Relaxed structures from a DFT study of Ga on As's site at the perfect screw dislocation in GaAs (F-43m)

They can include metastable forms and reference structures, such as a clean host or a free molecule. Learned potentials proposed many of the starting structures, and made any amorphous part.

The defect in the dipole's cell (As287Ga289), relaxed in r2SCAN:
576
Lattice="21.2493 -19.6576 2.0034 20.655 19.6576 -2.0062 0 0 16.0337" pbc="T T T"
Ga 30.098 10.233 -0.971
As 27.768 9.467 -0.757
Ga 13.843 6.888 -0.675
As 13.851 9.342 -0.744
As 25.46 6.18 -0.564
Ga 16.162 10.179 -0.596
Ga 23.122 10.264 -0.57
As 16.159 12.636 -0.561
Ga 25.428 13.566 -0.598
As 18.512 6.12 -0.504
Ga 20.82 6.964 -0.488
As 20.81 9.421 -0.531
As 23.114 12.723 -0.511
Ga 18.465 13.48 -0.476
Ga 18.541 3.666 -0.358
As 18.442 15.936 -0.329
Ga 20.739 16.795 -0.304
Ga 40.732 0.417 0.013
As 20.661 19.249 -0.041
Ga 5.793 0.493 0.103
Ga 29.994 0.56 0.3
As 25.713 -3.646 0.395
Ga 14.125 -2.96 0.391
As 5.689 2.932 0.375
Ga 35.969 3.612 0.43
Ga 28.022 -2.8 0.474
As 33.665 2.733 0.601
Ga 8.007 3.703 0.616
As 11.853 -3.884 0.698
As 8.013 6.167 0.731
As 30.411 -6.944 0.843
Ga 11.811 -6.3 0.78
Ga 31.277 6.956 0.905
As 10.345 9.403 0.986
As 31.281 9.414 0.984
As 9.457 -6.968 1.121
Ga 10.334 6.942 1.064
Ga 32.717 -6.146 1.201
As 28.932 6.255 1.216
Ga 12.674 10.174 1.212
As 32.701 -3.66 1.295
As 12.73 2.782 1.331
Ga 28.944 3.833 1.294
Ga 26.611 10.284 1.29
As 15.021 6.088 1.375
Ga 24.299 6.999 1.447
As 17.329 9.378 1.425
As 24.293 9.457 1.418
As 26.613 12.747 1.359
Ga 14.985 13.451 1.429
Ga 7.043 -2.762 1.522
Ga 15.034 3.629 1.522
As 21.989 6.154 1.524
Ga 17.334 6.92 1.476
Ga 19.639 10.22 1.474
As 19.627 12.677 1.523
Ga 21.935 13.522 1.517
As 4.739 -3.628 1.575
Ga 35.033 -2.923 1.582
As 26.657 2.907 1.579
As 10.715 -0.568 1.661
As 19.711 2.844 1.683
Ga 22.012 3.696 1.667
As 21.899 15.978 1.672
As 34.889 -0.478 1.901
Ga 12.949 0.367 1.921
Ga 26.604 0.437 1.899
As 17.506 -0.466 2.027
As 24.338 -0.399 1.987
Ga 19.798 0.394 1.974
Ga 37.215 0.382 2.001
Ga 2.274 0.473 1.972
As 6.961 -0.326 2.086
As 20.001 -16.781 2.28
Ga 22.286 -15.886 2.255
As 22.199 -3.702 2.298
Ga 17.576 -2.921 2.284
Ga 24.498 -2.841 2.331
As 22.248 -13.379 2.375
As 15.271 -3.759 2.413
As 37.166 2.821 2.382
Ga 4.534 3.75 2.391
Ga 17.603 -12.718 2.501
Ga 24.597 -12.614 2.501
Ga 19.927 -9.479 2.497
As 19.917 -6.997 2.495
Ga 22.232 -6.163 2.45
As 15.296 -13.584 2.591
As 17.59 -10.269 2.591
As 24.648 -10.167 2.561
As 26.93 -6.896 2.617
Ga 15.283 -6.214 2.552
As 29.275 -3.621 2.614
Ga 10.614 -2.914 2.616
Ga 26.945 -9.351 2.705
As 9.179 3.015 2.717
Ga 32.468 3.638 2.742
Ga 12.956 -9.479 2.766
As 12.968 -7.03 2.781
Ga 29.253 -6.091 2.791
As 32.465 6.102 2.836
Ga 30.025 0.606 2.907
Ga 30.104 10.251 3.04
Ga 9.08 0.611 3.064
As 11.528 6.108 3.136
As 33.925 -7.032 3.201
Ga 8.288 -6.097 3.188
Ga 11.528 3.641 3.23
As 30.121 3.01 3.252
Ga 13.846 6.915 3.337
Ga 27.774 7.013 3.275
As 13.839 9.377 3.268
As 27.775 9.47 3.268
As 8.313 -3.625 3.359
Ga 31.568 -2.91 3.361
As 25.461 6.19 3.447
Ga 16.157 10.189 3.412
Ga 23.12 10.257 3.437
As 16.147 12.646 3.447
Ga 25.424 13.559 3.4
As 18.505 6.109 3.503
Ga 20.815 6.957 3.518
As 20.808 9.414 3.475
As 23.112 12.715 3.494
Ga 18.457 13.486 3.535
As 36.223 -3.752 3.567
Ga 3.54 -2.814 3.631
As 16.221 2.803 3.586
Ga 25.484 3.734 3.566
Ga 38.522 -2.901 3.693
As 23.183 2.888 3.691
Ga 18.53 3.652 3.651
As 18.426 15.942 3.683
Ga 20.726 16.796 3.711
As 38.454 -0.449 3.941
As 27.908 -0.334 3.879
As 3.382 -0.366 3.964
As 20.961 -0.427 4.004
Ga 16.267 0.363 3.971
Ga 23.237 0.438 3.973
Ga 40.745 0.412 3.993
As 20.636 19.245 3.983
As 13.938 -0.487 4.074
Ga 33.898 0.372 4.054
Ga 5.656 0.451 4.063
As 23.467 -16.718 4.248
Ga 18.819 -15.98 4.322
As 18.736 -3.719 4.314
Ga 21.04 -2.878 4.272
As 31.665 -0.566 4.313
Ga 21.1 -12.648 4.44
As 25.693 -3.64 4.398
Ga 14.08 -2.931 4.397
Ga 27.994 -2.77 4.449
As 5.709 2.918 4.38
As 18.796 -13.527 4.468
As 25.757 -13.458 4.513
As 21.091 -10.205 4.543
Ga 23.422 -9.401 4.534
As 16.45 -7.021 4.549
As 23.415 -6.942 4.486
Ga 18.76 -6.171 4.47
Ga 35.979 3.639 4.452
Ga 14.132 -12.76 4.643
Ga 16.421 -9.477 4.587
Ga 25.73 -6.101 4.571
As 33.677 2.787 4.64
Ga 28.077 -12.645 4.694
As 14.115 -10.31 4.732
As 28.107 -10.196 4.723
As 11.745 -3.663 4.684
Ga 8.001 3.838 4.674
Ga 11.758 -6.148 4.78
As 7.992 6.258 4.752
Ga 30.425 -9.422 4.948
As 30.422 -6.967 4.858
Ga 31.272 6.94 4.906
As 10.355 9.412 5.001
As 31.27 9.401 4.991
As 9.448 -6.943 5.138
Ga 10.339 6.955 5.07
Ga 32.77 -6.297 5.202
As 28.953 6.163 5.237
As 32.809 -3.881 5.28
Ga 12.678 10.182 5.257
Ga 26.597 10.296 5.295
As 12.724 2.731 5.37
Ga 28.95 3.697 5.352
As 15.017 6.068 5.379
As 17.328 9.373 5.428
As 24.287 9.453 5.427
As 26.596 12.75 5.37
Ga 7.061 -2.804 5.495
Ga 15.032 3.602 5.539
As 21.983 6.157 5.532
Ga 17.33 6.913 5.484
Ga 24.292 6.995 5.458
Ga 19.64 10.217 5.479
As 19.631 12.675 5.526
Ga 14.985 13.446 5.452
Ga 21.942 13.522 5.522
As 4.743 -3.641 5.57
Ga 35.076 -2.954 5.589
As 26.636 2.923 5.588
Ga 9.044 0.558 5.669
As 19.71 2.847 5.689
Ga 22.011 3.703 5.671
As 21.912 15.979 5.673
As 35.139 -0.504 5.93
Ga 26.74 0.483 5.862
As 17.498 -0.459 5.982
As 6.831 -0.382 6.015
As 24.437 -0.382 5.991
Ga 2.275 0.446 6.03
Ga 19.781 0.397 5.953
Ga 37.379 0.38 6.012
Ga 12.854 0.326 6.137
As 20.005 -16.799 6.284
Ga 22.303 -15.942 6.288
As 22.211 -3.685 6.314
Ga 17.558 -2.905 6.288
Ga 24.514 -2.826 6.348
As 22.286 -13.491 6.419
As 15.26 -3.761 6.397
As 37.193 2.814 6.382
Ga 4.533 3.735 6.377
Ga 17.624 -12.724 6.501
Ga 24.6 -12.653 6.517
Ga 19.936 -9.43 6.538
As 19.927 -6.976 6.485
Ga 15.274 -6.215 6.547
Ga 22.243 -6.142 6.469
As 15.311 -13.563 6.609
As 17.618 -10.27 6.568
As 24.595 -10.203 6.558
As 26.905 -6.928 6.615
As 29.225 -3.654 6.591
As 9.174 2.871 6.648
Ga 12.939 -9.482 6.745
Ga 26.915 -9.386 6.686
As 12.954 -7.027 6.731
Ga 29.224 -6.112 6.785
Ga 10.612 -3.013 6.83
Ga 32.427 3.644 6.782
As 32.452 6.108 6.849
As 31.647 -0.591 6.905
Ga 30.092 10.236 7.047
As 10.697 -0.588 7.086
As 11.513 6.1 7.138
Ga 8.267 -6.103 7.21
Ga 31.562 -3.017 7.164
Ga 11.484 3.639 7.205
Ga 27.763 7.022 7.248
As 33.919 -7.023 7.271
As 30.118 2.871 7.335
Ga 13.845 6.886 7.341
As 13.856 9.34 7.272
As 27.763 9.47 7.26
As 8.27 -3.645 7.399
Ga 16.165 10.177 7.42
Ga 23.122 10.264 7.447
Ga 25.429 13.564 7.42
As 18.512 6.121 7.514
As 25.458 6.183 7.452
Ga 20.82 6.964 7.53
As 20.81 9.421 7.486
As 16.159 12.633 7.455
As 23.114 12.722 7.506
Ga 18.465 13.476 7.541
As 36.216 -3.759 7.604
Ga 3.561 -2.821 7.638
As 16.243 2.813 7.607
Ga 25.476 3.727 7.601
Ga 38.513 -2.907 7.716
As 23.172 2.886 7.696
Ga 18.541 3.667 7.66
As 18.441 15.93 7.687
Ga 20.739 16.785 7.713
Ga 33.8 0.328 7.853
Ga 23.227 0.435 7.945
As 38.449 -0.46 8.012
As 3.487 -0.378 7.984
As 20.933 -0.424 7.998
As 27.783 -0.391 7.965
Ga 16.43 0.376 7.984
Ga 40.729 0.404 8.031
As 20.663 19.235 7.975
As 14.188 -0.506 8.065
Ga 5.791 0.487 8.119
As 23.476 -16.763 8.272
Ga 18.835 -15.984 8.327
As 18.723 -3.723 8.317
Ga 21.027 -2.874 8.278
Ga 29.991 0.555 8.316
Ga 21.118 -12.693 8.438
As 25.7 -3.66 8.41
Ga 14.124 -2.956 8.411
As 5.691 2.926 8.39
Ga 35.973 3.608 8.441
As 18.807 -13.535 8.473
As 25.769 -13.469 8.528
As 21.115 -10.244 8.52
As 23.415 -6.95 8.497
Ga 18.752 -6.177 8.474
Ga 28.013 -2.812 8.491
Ga 16.439 -9.475 8.581
Ga 23.429 -9.404 8.552
As 16.439 -7.017 8.554
Ga 25.729 -6.115 8.581
As 33.667 2.732 8.616
Ga 8.008 3.699 8.631
Ga 14.123 -12.746 8.651
Ga 28.077 -12.629 8.739
As 14.115 -10.284 8.728
As 28.086 -10.181 8.734
As 11.852 -3.881 8.717
As 8.015 6.163 8.746
Ga 11.811 -6.296 8.799
As 30.408 -6.948 8.859
Ga 31.274 6.955 8.918
Ga 30.418 -9.412 8.951
As 10.352 9.4 8.998
As 31.278 9.414 8.999
As 9.456 -6.965 9.139
Ga 10.336 6.94 9.079
Ga 32.715 -6.148 9.218
As 28.929 6.255 9.231
Ga 12.679 10.173 9.226
As 32.697 -3.663 9.311
As 12.729 2.784 9.35
Ga 28.942 3.832 9.309
Ga 26.609 10.283 9.309
As 15.02 6.089 9.394
As 17.329 9.378 9.443
As 24.291 9.456 9.436
As 26.613 12.746 9.378
Ga 14.985 13.449 9.445
Ga 7.042 -2.763 9.54
Ga 15.033 3.632 9.542
As 21.988 6.154 9.542
Ga 17.334 6.921 9.494
Ga 24.298 6.999 9.465
Ga 19.639 10.218 9.492
As 19.627 12.675 9.541
Ga 21.935 13.518 9.535
As 4.739 -3.632 9.594
Ga 35.03 -2.927 9.598
As 26.656 2.905 9.594
As 10.713 -0.566 9.68
As 19.71 2.845 9.702
Ga 22.011 3.697 9.685
As 21.9 15.973 9.691
As 34.886 -0.483 9.917
Ga 12.947 0.369 9.941
Ga 26.602 0.435 9.915
As 24.337 -0.402 10.003
Ga 2.287 0.435 10.001
Ga 19.796 0.396 9.995
Ga 37.211 0.374 10.014
As 17.506 -0.466 10.055
As 6.959 -0.327 10.105
As 20.007 -16.806 10.296
Ga 22.312 -15.958 10.297
As 22.197 -3.701 10.316
Ga 17.578 -2.923 10.317
Ga 24.497 -2.843 10.349
As 22.294 -13.511 10.421
As 15.272 -3.757 10.434
As 37.162 2.812 10.396
Ga 4.539 3.736 10.413
Ga 17.62 -12.749 10.503
Ga 24.603 -12.66 10.525
Ga 19.929 -9.455 10.506
As 19.927 -7.001 10.485
Ga 22.239 -6.156 10.481
As 15.301 -13.586 10.603
As 17.614 -10.292 10.566
As 24.602 -10.204 10.57
As 26.914 -6.907 10.631
Ga 15.285 -6.211 10.572
As 29.267 -3.63 10.631
Ga 10.612 -2.912 10.635
Ga 26.917 -9.363 10.7
As 9.177 3.016 10.736
Ga 12.952 -9.478 10.778
As 12.97 -7.028 10.8
Ga 29.245 -6.1 10.806
Ga 32.465 3.634 10.755
As 32.459 6.099 10.847
Ga 30.022 0.603 10.922
Ga 9.077 0.612 11.083
Ga 30.104 10.249 11.057
As 33.926 -7.033 11.216
Ga 8.287 -6.097 11.206
Ga 11.527 3.642 11.248
As 11.527 6.109 11.154
As 30.118 3.008 11.267
Ga 27.772 7.011 11.291
As 13.839 9.379 11.285
As 27.775 9.468 11.285
As 8.313 -3.625 11.377
Ga 31.563 -2.917 11.377
Ga 13.845 6.917 11.355
Ga 16.158 10.19 11.429
Ga 25.425 13.554 11.421
As 18.504 6.109 11.522
As 25.46 6.187 11.463
Ga 20.814 6.956 11.536
As 20.808 9.413 11.494
Ga 23.119 10.255 11.456
As 16.148 12.648 11.464
As 23.113 12.713 11.513
As 36.222 -3.754 11.583
As 16.219 2.805 11.605
Ga 25.482 3.731 11.582
Ga 18.458 13.487 11.551
Ga 38.522 -2.905 11.707
Ga 3.545 -2.827 11.658
As 23.181 2.883 11.707
Ga 18.529 3.652 11.669
As 18.427 15.944 11.699
Ga 20.727 16.796 11.727
As 27.906 -0.337 11.895
As 38.452 -0.453 11.956
As 3.387 -0.386 11.996
As 20.959 -0.437 12.023
Ga 16.266 0.364 11.992
Ga 23.234 0.431 11.99
Ga 40.744 0.401 12.004
As 20.635 19.25 12.001
As 13.937 -0.487 12.092
Ga 5.655 0.446 12.085
Ga 33.891 0.363 12.068
As 23.489 -16.777 12.274
Ga 18.818 -16 12.329
As 18.748 -3.767 12.34
Ga 21.04 -2.891 12.297
As 31.659 -0.572 12.329
Ga 21.119 -12.715 12.423
As 25.692 -3.645 12.415
Ga 14.08 -2.931 12.418
As 5.711 2.914 12.404
As 18.797 -13.546 12.484
As 25.767 -13.471 12.537
As 21.12 -10.266 12.489
As 23.415 -6.952 12.509
Ga 18.785 -6.238 12.511
Ga 27.992 -2.772 12.467
Ga 35.965 3.622 12.463
Ga 14.125 -12.768 12.65
Ga 16.434 -9.489 12.577
Ga 23.44 -9.412 12.571
As 16.458 -7.036 12.567
Ga 25.73 -6.106 12.594
Ga 28.082 -12.65 12.711
As 14.123 -10.318 12.731
As 28.104 -10.2 12.716
As 11.744 -3.663 12.701
As 33.665 2.776 12.656
Ga 8 3.839 12.694
Ga 11.759 -6.149 12.798
As 7.991 6.26 12.773
Ga 30.423 -9.422 12.949
As 30.42 -6.967 12.872
Ga 31.271 6.938 12.921
As 10.35 9.415 13.012
As 31.278 9.399 13.003
Ga 10.338 6.958 13.087
As 9.448 -6.944 13.155
Ga 32.77 -6.299 13.217
As 32.808 -3.883 13.296
As 28.952 6.161 13.253
Ga 12.674 10.184 13.271
Ga 26.598 10.292 13.314
As 12.723 2.733 13.387
Ga 28.948 3.694 13.368
As 15.015 6.071 13.397
As 17.327 9.375 13.446
As 24.288 9.451 13.445
As 26.598 12.745 13.389
Ga 7.062 -2.806 13.515
As 21.983 6.154 13.549
Ga 17.33 6.914 13.501
Ga 24.292 6.993 13.475
Ga 19.639 10.218 13.497
As 19.631 12.677 13.543
Ga 14.986 13.448 13.468
Ga 21.942 13.524 13.539
As 4.746 -3.649 13.595
Ga 35.075 -2.958 13.605
As 26.634 2.92 13.604
Ga 15.03 3.605 13.556
Ga 9.043 0.558 13.689
As 19.709 2.843 13.705
Ga 22.01 3.699 13.688
As 21.912 15.983 13.691
As 35.134 -0.509 13.946
Ga 26.737 0.479 13.878
As 17.501 -0.476 13.994
As 6.833 -0.385 14.036
As 24.434 -0.39 14.007
Ga 19.78 0.391 13.969
Ga 37.374 0.372 14.027
Ga 2.273 0.451 14.052
Ga 12.853 0.327 14.154
As 20.003 -16.807 14.298
Ga 22.311 -15.978 14.29
As 22.208 -3.709 14.335
Ga 17.567 -2.928 14.302
As 22.305 -13.517 14.412
As 15.264 -3.771 14.412
Ga 24.511 -2.837 14.368
As 37.176 2.805 14.398
Ga 4.534 3.746 14.396
Ga 17.583 -12.754 14.502
Ga 24.612 -12.636 14.533
Ga 19.933 -9.63 14.519
As 19.961 -7.1 14.541
Ga 22.251 -6.176 14.512
As 15.28 -13.584 14.62
As 17.582 -10.304 14.574
As 24.632 -10.19 14.583
As 26.912 -6.926 14.634
Ga 15.28 -6.226 14.57
As 29.228 -3.651 14.608
Ga 26.936 -9.386 14.688
As 12.957 -7.031 14.745
As 9.172 2.872 14.667
Ga 12.951 -9.486 14.757
Ga 29.227 -6.109 14.801
Ga 10.612 -3.014 14.847
Ga 32.425 3.643 14.8
As 31.646 -0.59 14.923
As 32.447 6.106 14.867
As 10.696 -0.589 15.102
Ga 8.267 -6.105 15.227
Ga 31.565 -3.016 15.181
Ga 11.482 3.641 15.222
As 11.511 6.103 15.156
As 33.92 -7.02 15.287
Ga 27.765 7.02 15.266
As 8.271 -3.647 15.417
As 30.118 2.873 15.353
As 36.219 -3.755 15.621
As 16.244 2.809 15.619
Ga 25.477 3.724 15.618
Ga 38.516 -2.901 15.733
Ga 3.559 -2.816 15.656
As 23.173 2.883 15.712
Ga 33.8 0.328 15.871
As 38.452 -0.45 16.03
As 3.485 -0.366 16.006
As 20.933 -0.432 16.013
As 27.787 -0.382 15.981
Ga 16.431 0.371 15.992
Ga 23.227 0.43 15.962
As 14.188 -0.51 16.078
As 23.472 -16.744 16.297
Ga 18.817 -16.006 16.335
Ga 21.032 -12.71 16.324
As 18.73 -3.751 16.325
Ga 21.027 -2.884 16.295
As 18.755 -13.548 16.488
As 23.454 -6.95 16.525
Ga 18.772 -6.218 16.501
As 25.765 -13.458 16.551
Ga 21.161 -10.187 16.63
Ga 16.443 -9.486 16.618
Ga 23.417 -9.427 16.58
As 16.444 -7.027 16.571
Ga 25.744 -6.097 16.602
Ga 14.117 -12.748 16.672
As 14.114 -10.287 16.744
Ga 28.075 -12.62 16.759
As 28.09 -10.173 16.753
Ga 30.419 -9.409 16.967
